Relaxed surfaces of NaHf3N4 (R-3m)

Miller indices refer to the conventional cell with roughly a = 3.2 Å, c = 32.4 Å. A slab's termination, or an adsorbate's site, needn't be the most stable one. Unless it was free, the lattice is the bulk crystal's, which may come from another functional.

A (0001) slab (6 Hf, 8 N and 2 Na atoms), relaxed in r2SCAN:
16
Lattice="3.2223 0 0 0 5.5813 0 0 0 25.9588" pbc="T T F"
Na 0 5.53 7.648
N 1.611 0.903 9.246
N 0 3.756 9.313
Hf 0 1.885 10.172
Hf 1.611 4.643 10.259
N 0 0.012 11.715
N 1.611 2.779 11.686
Hf 1.611 0.93 12.979
Hf 0 3.721 12.979
N 0 1.849 14.244
N 1.611 4.663 14.273
Hf 1.611 2.799 15.7
Hf 0 5.557 15.787
N 0 3.686 16.645
N 1.611 0.958 16.713
Na 0 1.912 18.311

A (0001) slab with CO added as an adsorbate (1 C, 12 Hf, 16 N, 4 Na and 1 O atoms), relaxed in r2SCAN with the first 18 atoms held:
34
Lattice="3.2223 5.5813 0 -3.2223 5.5813 0 0 0 25.9588" pbc="T T F"
Na 0 5.53 6.398
Na 0 11.111 6.398
N -1.611 6.484 7.996
N 1.611 6.484 7.996
N 0 3.756 8.063
N 0 9.337 8.063
Hf 0 1.885 8.922
Hf 0 7.466 8.922
Hf -1.611 4.643 9.009
Hf 1.611 4.643 9.009
N -1.611 8.36 10.436
N 1.611 8.36 10.436
N 0 0.012 10.465
N 0 5.593 10.465
Hf 0 3.721 11.729
Hf -1.611 6.511 11.729
Hf 1.611 6.511 11.729
Hf 0 9.302 11.729
N -0.001 1.852 12.994
N -1.611 4.664 13.021
N 1.611 4.665 13.019
N 0.001 7.433 12.994
Hf 1.611 2.802 14.44
Hf -1.611 2.802 14.451
Hf 0.001 5.563 14.53
Hf 0 11.144 14.53
N 0.003 3.693 15.399
N -0.003 9.274 15.398
N -1.611 6.538 15.458
N 1.611 6.541 15.464
Na 0.024 1.901 17.049
Na -0.025 7.484 17.049
C 1.605 3.744 18.207
O 1.606 4.856 18.501

A (0001) slab with CO added as an adsorbate (1 C, 12 Hf, 16 N, 4 Na and 1 O atoms), relaxed in r2SCAN with the first 18 atoms held:
34
Lattice="3.2223 5.5813 0 -3.2223 5.5813 0 0 0 25.9588" pbc="T T F"
Na 0 5.53 6.398
Na 0 11.111 6.398
N -1.611 6.484 7.996
N 1.611 6.484 7.996
N 0 3.756 8.063
N 0 9.337 8.063
Hf 0 1.885 8.922
Hf 0 7.466 8.922
Hf -1.611 4.643 9.009
Hf 1.611 4.643 9.009
N -1.611 8.36 10.436
N 1.611 8.36 10.436
N 0 0.012 10.465
N 0 5.593 10.465
Hf 0 3.721 11.729
Hf -1.611 6.511 11.729
Hf 1.611 6.511 11.729
Hf 0 9.302 11.729
N 0 1.851 12.997
N -1.613 4.664 13.021
N 1.613 4.664 13.021
N 0 7.434 12.994
Hf -1.609 2.798 14.449
Hf 1.61 2.798 14.449
Hf 0 5.555 14.526
Hf 0 11.143 14.513
N 0 3.688 15.403
N 0 9.276 15.401
N -1.61 6.536 15.458
N 1.61 6.536 15.458
Na 0.001 1.866 17.044
Na 0 7.446 17.032
C -0.046 9.687 18.171
O -0.05 10.822 18.368
